Relaxed point defects in CaAl2O4 (P21/c)

Each is one defect in a periodic cell, named by the atoms that it adds and removes. Nearby atoms may have rearranged, and its site needn't be the most stable one. Unless it was free, the lattice is the bulk crystal's, which may come from another functional.

Al in place of one O atom (Al33Ca16O63, charge -3), loosely relaxed in r2SCAN:
112
Lattice="7.9356 -8.6038 -0.1322 -7.9356 -8.6038 0.1322 -7.2129 0 -10.1151" pbc="T T T"
O -5.089 -13.608 -9.771
O -5.579 -8.049 -9.747
O -5.729 -5.07 -9.717
O -3.381 -9.832 -9.632
O -13.445 -8.083 -9.615
O -11.328 -10.076 -9.439
O -6.111 -2.224 -9.369
O -6.027 -10.863 -9.335
Al -1.778 -9.348 -9.105
Ca -7.346 -15.403 -9.009
Al -9.712 -9.529 -8.973
Al -4.975 -9.517 -9.004
Al -9.178 -12.594 -8.872
Al -12.896 -9.578 -8.851
Ca -7.219 -6.658 -8.87
Al -5.926 -12.49 -8.708
Al -9.186 -3.717 -8.665
Al -6.057 -3.796 -8.619
Ca -11.596 -6.601 -8.516
O -7.531 -13.13 -8.368
Ca -3.595 -6.601 -8.278
O -1.399 -10.722 -8.061
O -2.286 -13.492 -8.012
O -9.179 -10.91 -8.045
O -9.708 -8.059 -7.988
O -1.669 -7.95 -8.041
O -7.641 -4.236 -8.019
O -2.288 -4.68 -7.725
O -4.627 -9.117 -7.306
O -4.646 -0.621 -7.289
O -5.644 -15.159 -7.16
O -5.206 -12.311 -7.091
O -5.68 -6.479 -7.065
O -5.173 -3.675 -7.09
O -7.301 -8.765 -6.782
O 0.646 -8.803 -6.796
Ca -3.184 -2.36 -6.673
Ca -3.283 -10.814 -6.484
Al 2.246 -8.15 -6.508
Al -0.936 -8.144 -6.457
Ca -7.546 -11.126 -6.4
Ca 0.398 -11.084 -6.387
Al -8.909 -8.153 -6.42
Al -5.734 -8.11 -6.389
Al -1.91 -13.842 -6.313
Al -5.124 -13.806 -6.148
Al -1.871 -5.234 -6.148
Al -5.116 -5.126 -6.092
O -0.812 -6.55 -5.764
O -8.755 -6.538 -5.758
O -3.496 -14.3 -5.735
O -3.501 -5.707 -5.665
O -1.442 -12.264 -5.633
O -9.664 -9.375 -5.401
O -1.823 -9.258 -5.433
O -1.219 -3.82 -5.325
O 2.557 -7.979 -4.801
O -5.393 -7.965 -4.684
O -5.917 -13.487 -4.608
O -5.906 -4.823 -4.56
O -6.364 -10.661 -4.461
O -3.734 -2.96 -4.466
O -3.751 -11.649 -4.266
O 1.527 -10.652 -4.34
Al -2.064 -12.073 -3.994
Al -2.168 -3.497 -3.893
Al -5.415 -11.98 -3.833
Al -5.315 -3.333 -3.787
Al -9.407 -9.205 -3.678
Al -6.213 -9.116 -3.663
Al -1.502 -9.096 -3.717
Al 1.708 -9.024 -3.673
Ca 0.209 -6.058 -3.727
Ca -3.898 -15.061 -3.559
Ca -3.98 -6.437 -3.555
Ca -7.655 -6.197 -3.554
O -7.827 -8.542 -3.388
O 0.08 -8.431 -3.438
O -1.7 -13.592 -3.261
O -1.586 -10.702 -3.008
O 5.403 -8.192 -3.026
O -1.57 -2.152 -2.957
O -2.221 -4.964 -2.929
O -2.542 -8.023 -2.816
O 3.014 -12.24 -2.227
O 1.818 -6.455 -2.216
O -5.487 -12.008 -2.09
O 2.5 -9.13 -2.1
O -5.773 -6.362 -2.061
O -5.541 -9.223 -2.037
O 0.175 -4.334 -1.881
O 0.396 -12.795 -1.833
Ca 4.41 -10.468 -1.628
Al -1.244 -13.544 -1.486
Al 1.967 -13.388 -1.398
Ca -3.593 -10.934 -1.432
Al 5.913 -7.55 -1.418
Al -1.41 -4.801 -1.359
Ca 0.23 -2.012 -1.405
O -0.485 -15.219 -1.263
Al 1.869 -4.872 -1.343
Ca -0.015 -10.598 -1.225
Al -5.454 -7.77 -1.054
Al -2.278 -7.709 -1.107
Al 2.594 -7.616 -1.099
Al 4.402 -5.737 -0.701
O -1.276 -6.375 -0.635
O -1.71 -12.048 -0.467
O 6.339 -9.072 -0.484
O -3.854 -7.334 -0.499
O -1.673 -9.175 -0.363
O -2.071 -3.58 -0.292

Al in place of one O atom (Al33Ca16O63, charge +2, atomic moments summing to 0.5 μB), loosely relaxed in r2SCAN:
112
Lattice="7.9356 -8.6038 -0.1322 -7.9356 -8.6038 0.1322 -7.2129 0 -10.1151" pbc="T T T"
Al -2.981 -5.128 -9.954
O -4.712 -4.621 -9.881
O -5.043 -13.535 -9.747
O -5.355 -7.989 -9.67
O -13.469 -7.991 -9.614
O -11.34 -9.979 -9.48
O -6.118 -10.776 -9.362
O -6.109 -2.146 -9.4
O -3.362 -10.076 -9.338
Al -1.701 -9.547 -9.052
Al -9.748 -9.44 -8.987
Al -4.976 -9.558 -8.91
Al -12.908 -9.493 -8.865
Ca -7.286 -15.401 -8.796
Ca -7.413 -6.877 -8.833
Al -8.981 -3.863 -8.83
Al -5.85 -3.749 -8.786
Al -5.876 -12.394 -8.728
Al -9.015 -12.342 -8.691
O -7.374 -4.575 -8.702
Ca -11.542 -6.507 -8.565
O -7.485 -13.024 -8.341
O -2.273 -4.927 -8.177
O -1.091 -10.9 -8.131
O -1.637 -8.066 -8.095
Ca -3.712 -7.097 -8.057
O -9.224 -10.791 -7.972
O -9.635 -7.975 -8.025
O -9.996 -4.934 -7.901
O -5.591 -15.074 -7.164
O -12.55 -9.125 -7.176
O -4.69 -9.087 -7.204
O -5.159 -12.208 -7.119
O -5.794 -6.527 -7.101
O -5.231 -3.658 -7.137
O 0.713 -8.711 -6.862
O -7.385 -8.842 -6.703
Ca -3.172 -10.845 -6.626
Al -0.885 -8.138 -6.498
Al 2.298 -8.058 -6.508
Ca -3.279 -2.168 -6.534
Ca 0.491 -11.015 -6.404
Al -8.976 -8.159 -6.387
Al -1.936 -5.241 -6.368
Al -1.823 -13.839 -6.319
Ca -7.461 -11.12 -6.295
Al -5.865 -8.115 -6.3
Al -5.056 -13.711 -6.2
Al -5.185 -5.143 -6.19
O -0.808 -6.487 -5.928
O -3.54 -5.781 -5.919
O -3.437 -14.216 -5.769
O -8.717 -6.558 -5.742
O -1.41 -3.741 -5.615
O -1.253 -12.354 -5.532
O -1.713 -9.3 -5.492
O -9.835 -9.23 -5.307
O 2.512 -7.906 -4.772
O -5.864 -13.438 -4.652
O -5.6 -7.874 -4.593
O -5.909 -4.866 -4.617
O -3.669 -11.521 -4.471
O -3.777 -3.06 -4.489
O 1.525 -10.651 -4.367
O -6.397 -10.676 -4.301
Al -2.063 -12.062 -3.992
Al -2.154 -3.482 -4.006
Al -5.265 -11.939 -3.912
Ca 0.314 -6.134 -3.854
Al -1.499 -9.134 -3.761
Al -5.355 -3.372 -3.835
Al 1.702 -9.038 -3.706
Ca -7.639 -6.231 -3.742
Ca -3.944 -14.946 -3.644
Al -9.557 -9.104 -3.579
Al -6.331 -9.097 -3.568
Ca -4.011 -6.39 -3.595
O 0.071 -8.425 -3.42
O -7.943 -8.531 -3.207
O -1.998 -4.989 -3.096
O -1.964 -13.554 -3.044
O -1.547 -10.723 -2.965
O -1.698 -2.122 -2.991
O -2.631 -8.129 -2.876
O 5.293 -8.003 -2.94
O 2.857 -12.291 -2.264
O -4.929 -12.28 -2.217
O 2.343 -9.232 -2.059
O 2.135 -6.384 -2.097
O -5.576 -9.216 -1.982
O -6.012 -6.353 -2.015
O 0.328 -4.192 -1.791
Ca -3.611 -10.488 -1.588
O 0.227 -12.703 -1.497
Ca 4.317 -10.688 -1.505
Al -1.292 -4.812 -1.464
Al 1.939 -4.743 -1.492
Al -1.329 -13.45 -1.413
Ca 0.212 -10.351 -1.379
Al 1.85 -13.38 -1.344
Ca 0.007 -1.82 -1.325
Al -2.254 -7.693 -1.203
Al 5.483 -7.684 -1.205
Al 2.713 -7.754 -1.11
Al -5.473 -7.721 -1.048
O -1.127 -6.43 -0.819
O -1.266 -15.031 -0.674
O -3.837 -7.253 -0.613
O 6.178 -9.186 -0.511
O -1.68 -9.187 -0.399
O -2.098 -3.649 -0.427
O -2.424 -12.514 -0.263

Al in place of one O atom (Al33Ca16O63, charge +4, atomic moments summing to 0.4 μB), loosely relaxed in r2SCAN:
112
Lattice="7.9356 -8.6038 -0.1322 -7.9356 -8.6038 0.1322 -7.2129 0 -10.1151" pbc="T T T"
O -3.151 -9.462 -9.884
O -13.898 -8.165 -9.832
O -5.418 -7.938 -9.776
O -11.608 -9.313 -9.735
O -4.987 -4.992 -9.743
O -5.293 -13.617 -9.638
O -5.715 -10.776 -9.564
O -6.055 -2.31 -9.399
Al -4.772 -9.423 -9.055
Al -1.529 -9.351 -9.131
Al -9.986 -9.295 -8.958
Al -13.145 -9.481 -8.849
Ca -7.348 -6.79 -8.765
Al -9.018 -3.786 -8.787
Al -9.281 -12.272 -8.741
Al -5.889 -12.269 -8.687
Al -5.828 -3.885 -8.675
Ca -3.696 -6.59 -8.502
Ca -11.612 -6.399 -8.471
Ca -7.732 -14.88 -8.276
O -7.587 -12.517 -8.267
O -7.457 -4.438 -8.321
O -1.271 -10.781 -8.189
O -1.6 -7.914 -8.128
O -9.786 -10.755 -8.011
O -2.004 -5.068 -8.035
O -9.763 -7.897 -7.932
O -10.111 -4.831 -7.929
O -4.573 -9.072 -7.342
O -12.657 -9.08 -7.227
O -5.774 -15.041 -7.095
O -5.158 -12.179 -7.086
O -5.645 -6.504 -7.149
O -5.099 -3.671 -7.07
O -7.346 -8.745 -6.874
O 0.608 -8.818 -6.802
Ca -3.236 -10.8 -6.514
Al -0.976 -8.148 -6.467
Al 2.16 -8.064 -6.516
Al -1.896 -13.814 -6.366
Ca 0.433 -11.131 -6.446
Al -8.926 -8.101 -6.39
Al -5.762 -8.116 -6.412
Ca -7.651 -11.024 -6.262
Al -1.899 -5.244 -6.271
Ca -3.398 -2.077 -6.332
Al -5.124 -13.678 -6.17
Al -5.082 -5.175 -6.148
O -3.506 -14.298 -5.881
O -0.701 -6.483 -5.934
O -8.734 -6.488 -5.749
O -3.473 -5.75 -5.732
O -1.376 -12.336 -5.533
O -1.462 -3.708 -5.52
O -1.846 -9.233 -5.432
O -9.58 -9.216 -5.19
O 2.489 -8.024 -4.796
O -5.754 -7.881 -4.653
O -5.868 -13.452 -4.59
O -5.878 -4.929 -4.609
O -3.791 -11.511 -4.382
O 1.441 -10.8 -4.375
O -6.577 -10.671 -4.191
O -3.799 -2.927 -4.2
Al -2.173 -12.064 -3.984
Al -2.17 -3.524 -3.921
Ca -3.958 -15.038 -3.764
Al -5.392 -11.931 -3.805
Al 1.635 -9.172 -3.777
Ca 0.352 -6.163 -3.811
Ca -7.667 -6.022 -3.84
Al -5.404 -3.465 -3.755
Al -1.534 -9.129 -3.713
Al -6.336 -9.074 -3.528
Ca -3.989 -6.417 -3.515
Al -9.511 -9.177 -3.445
O 0.068 -8.475 -3.381
O -2.092 -13.588 -3.074
O -1.598 -10.744 -2.965
O -2.062 -5.031 -3.02
O 5.181 -8.169 -2.863
O -1.611 -2.191 -2.906
O -2.612 -8.099 -2.803
O -7.95 -8.51 -2.735
O 2.322 -6.434 -2.163
O -5.103 -12.216 -2.089
O 2.347 -9.373 -2.149
O -5.403 -9.233 -2.079
O -5.077 -4.045 -2.109
O 0.351 -4.473 -1.862
O 0.21 -12.81 -1.71
O -6.424 -6.661 -1.708
Ca 4.249 -10.923 -1.635
Al -1.417 -13.369 -1.463
Ca -3.56 -10.649 -1.547
Al -1.295 -4.909 -1.428
Al 2 -4.875 -1.362
Ca 0.136 -2.253 -1.37
Al 1.734 -13.558 -1.254
Ca 0.062 -10.464 -1.286
Al 2.458 -7.892 -1.257
Al 5.404 -7.747 -1.193
Al -2.284 -7.655 -1.136
Al -7.83 -7.695 -1.026
O -1.226 -15.079 -0.86
Al -5.228 -8.004 -0.859
O -3.864 -6.941 -0.694
O -1.12 -6.461 -0.684
O 6.62 -8.932 -0.536
O -2.253 -12.311 -0.364
O -1.939 -3.604 -0.421
O -1.811 -9.169 -0.318

Al in place of one O atom (Al33Ca16O63, charge -2, atomic moments summing to 0.3 μB), loosely relaxed in r2SCAN:
112
Lattice="7.9356 -8.6038 -0.1322 -7.9356 -8.6038 0.1322 -7.2129 0 -10.1151" pbc="T T T"
O -5.075 -13.604 -9.78
O -5.621 -8.06 -9.747
O -5.834 -5.048 -9.746
O -3.399 -9.834 -9.646
O -13.427 -8.072 -9.609
O -11.301 -10.057 -9.404
O -6.096 -2.21 -9.362
O -6.04 -10.862 -9.347
Al -1.796 -9.361 -9.112
Ca -7.286 -15.416 -8.958
Al -9.689 -9.491 -8.959
Al -4.992 -9.521 -9.006
Ca -7.261 -6.66 -8.864
Al -9.08 -12.467 -8.807
Al -12.882 -9.569 -8.842
Al -5.89 -12.478 -8.711
Al -9.149 -3.716 -8.658
Al -6.055 -3.782 -8.609
Ca -11.575 -6.596 -8.52
O -7.491 -13.126 -8.377
Ca -3.67 -6.686 -8.249
O -1.427 -10.726 -8.061
O -1.682 -7.945 -8.072
O -9.149 -10.856 -7.993
O -9.649 -8.017 -7.988
O -10.179 -4.905 -7.889
O -2.214 -4.783 -7.878
O -7.62 -4.186 -7.938
O -4.619 -9.083 -7.319
O -5.628 -15.136 -7.167
O -12.562 -9.192 -7.152
O -5.176 -12.287 -7.097
O -5.719 -6.488 -7.056
O -5.098 -3.692 -7.129
O 0.653 -8.764 -6.863
O -7.295 -8.793 -6.729
Ca -3.198 -2.304 -6.64
Ca -3.282 -10.801 -6.487
Al -0.932 -8.128 -6.492
Al 2.25 -8.129 -6.518
Ca 0.334 -11.042 -6.367
Al -8.893 -8.143 -6.397
Al -5.738 -8.115 -6.365
Al -1.893 -13.848 -6.312
Ca -7.528 -11.111 -6.323
Al -5.099 -13.785 -6.159
Al -1.876 -5.239 -6.235
Al -5.125 -5.123 -6.115
O -0.806 -6.535 -5.801
O -3.482 -14.305 -5.735
O -8.744 -6.536 -5.718
O -3.499 -5.727 -5.749
O -1.435 -12.294 -5.583
O -1.771 -9.272 -5.458
O -9.674 -9.353 -5.387
O -1.293 -3.795 -5.409
O 2.527 -7.98 -4.803
O -5.373 -8.013 -4.666
O -5.905 -13.489 -4.625
O -5.896 -4.84 -4.569
O -3.755 -2.951 -4.465
O -6.419 -10.697 -4.353
O 1.501 -10.664 -4.352
O -3.769 -11.602 -4.318
Al -2.112 -12.078 -3.973
Al -2.179 -3.493 -3.924
Al -5.398 -12 -3.812
Ca 0.234 -6.075 -3.768
Al -5.333 -3.341 -3.798
Al -9.405 -9.192 -3.669
Al -1.508 -9.104 -3.731
Al 1.686 -9.042 -3.683
Ca -3.935 -15.079 -3.571
Al -6.223 -9.125 -3.62
Ca -3.984 -6.429 -3.589
Ca -7.693 -6.17 -3.529
O 0.067 -8.433 -3.427
O -7.831 -8.519 -3.349
O -1.854 -13.585 -3.151
O -1.605 -10.705 -3.002
O 5.404 -8.173 -3.018
O -2.215 -4.955 -2.952
O -1.589 -2.149 -2.973
O -2.567 -8.043 -2.834
O 2.985 -12.244 -2.233
O 1.863 -6.464 -2.242
O -5.287 -12.157 -2.079
O 2.455 -9.169 -2.102
O -5.785 -6.377 -2.068
O -5.524 -9.248 -2.004
O 0.217 -4.313 -1.982
O 0.367 -12.813 -1.844
Ca 4.378 -10.48 -1.649
Al -1.261 -13.537 -1.43
Al 1.951 -13.401 -1.405
Ca -3.588 -10.793 -1.438
Al 5.93 -7.602 -1.399
Al -1.357 -4.797 -1.405
Al 1.843 -4.895 -1.342
Ca 0.111 -2.004 -1.326
O -0.519 -15.208 -1.204
Ca -0.005 -10.592 -1.247
Al -5.437 -7.771 -1.051
Al -2.263 -7.701 -1.134
Al 2.546 -7.663 -1.104
O -1.237 -6.376 -0.691
Al 4.342 -5.856 -0.669
O 6.347 -9.117 -0.482
O -3.834 -7.332 -0.504
O -1.748 -12.069 -0.423
O -1.675 -9.176 -0.374
O -1.945 -3.567 -0.295

Al in place of one Ca atom (Al33Ca15O64, charge +1), loosely relaxed in r2SCAN:
112
Lattice="7.9356 -8.6038 -0.1322 -7.9356 -8.6038 0.1322 -7.2129 0 -10.1151" pbc="T T T"
O -5.264 -13.719 -9.786
O -5.446 -8.025 -9.787
O -5.115 -4.959 -9.76
O -3.378 -9.999 -9.592
O -13.6 -7.849 -9.592
O -6.064 -10.807 -9.477
O -6.063 -2.161 -9.393
O -11.348 -9.894 -9.35
Al -6.671 -14.884 -9.224
Al -1.783 -9.47 -9.05
Al -4.948 -9.534 -9
Al -9.673 -9.506 -8.935
Ca -7.193 -6.705 -8.851
Al -9.109 -12.505 -8.752
Al -5.948 -12.373 -8.781
Al -12.966 -9.439 -8.838
Al -9.084 -3.801 -8.743
Al -5.881 -3.773 -8.717
O -7.486 -13.265 -8.648
Ca -3.596 -6.543 -8.643
Ca -11.46 -6.68 -8.399
O -7.48 -4.397 -8.342
O -1.299 -10.846 -8.058
O -9.114 -10.896 -8
O -1.881 -8.054 -8.032
O -9.599 -8.034 -7.973
O -10.13 -4.916 -7.89
O -2.179 -4.914 -7.917
O -5.918 -15.072 -7.388
O -4.7 -9.213 -7.292
O -5.314 -12.266 -7.16
O -12.614 -8.985 -7.178
O -5.579 -6.494 -7.126
O -5.143 -3.618 -7.112
O 0.55 -8.871 -6.81
O -7.277 -8.705 -6.679
Al 2.05 -8.05 -6.589
Ca -3.269 -2.165 -6.569
Ca -3.235 -10.793 -6.525
Al -1.021 -8.153 -6.509
Ca 0.4 -11.136 -6.394
Al -8.889 -8.126 -6.364
Al -5.666 -8.095 -6.358
Al -1.973 -13.858 -6.309
Al -5.248 -13.777 -6.26
Ca -7.544 -10.974 -6.174
Al -1.867 -5.26 -6.226
Al -5.07 -5.109 -6.158
O -3.625 -14.403 -5.944
O -0.816 -6.574 -5.769
O -8.831 -6.53 -5.685
O -3.474 -5.622 -5.659
O -1.368 -12.42 -5.477
O -1.289 -3.757 -5.475
O -1.822 -9.285 -5.411
O -9.676 -9.297 -5.318
O 2.349 -7.837 -4.863
O -5.95 -13.483 -4.673
O -5.39 -7.957 -4.63
O -5.909 -4.813 -4.629
O -3.744 -11.722 -4.463
O 1.511 -10.665 -4.381
O -3.729 -2.901 -4.429
O -6.381 -10.683 -4.218
Al -2.129 -3.456 -3.957
Al -2.133 -12.131 -3.913
Al -5.342 -12.028 -3.847
Al 1.683 -9.043 -3.756
Ca 0.287 -6.178 -3.774
Al -5.313 -3.335 -3.839
Al -1.555 -9.132 -3.698
Ca -7.664 -6.132 -3.746
Ca -3.955 -15.035 -3.639
Al -9.413 -9.093 -3.588
Al -6.211 -9.075 -3.558
Ca -3.957 -6.381 -3.573
O 0.059 -8.545 -3.273
O -7.819 -8.448 -3.269
O -1.973 -13.634 -2.96
O -2.076 -4.938 -2.998
O -1.587 -2.093 -2.973
O -1.672 -10.742 -2.94
O -2.441 -16.577 -2.771
O -2.6 -8.054 -2.797
O 2.948 -12.3 -2.266
O 2.545 -9.174 -2.206
O 2.087 -6.402 -2.179
O -5.016 -12.322 -2.144
O -5.948 -6.372 -2.055
O -5.553 -9.222 -1.909
O 0.302 -4.25 -1.793
O 0.295 -12.726 -1.72
Ca 4.41 -10.636 -1.598
Al 1.885 -13.385 -1.442
Ca -3.609 -10.695 -1.386
Ca 0.119 -10.362 -1.405
Al -1.319 -4.806 -1.407
Al 1.911 -4.828 -1.384
Al -1.266 -13.418 -1.341
Ca 0.064 -1.922 -1.309
Al 2.647 -7.741 -1.182
Al 5.848 -7.653 -1.182
Al -2.273 -7.689 -1.108
Al -5.45 -7.707 -1.034
O 4.244 -7.181 -0.663
O -1.166 -6.404 -0.711
O -0.85 -15.013 -0.505
O 6.294 -9.194 -0.458
O -3.857 -7.247 -0.488
O -1.697 -9.203 -0.373
O -2.058 -3.613 -0.361
O -2.222 -12.358 -0.343
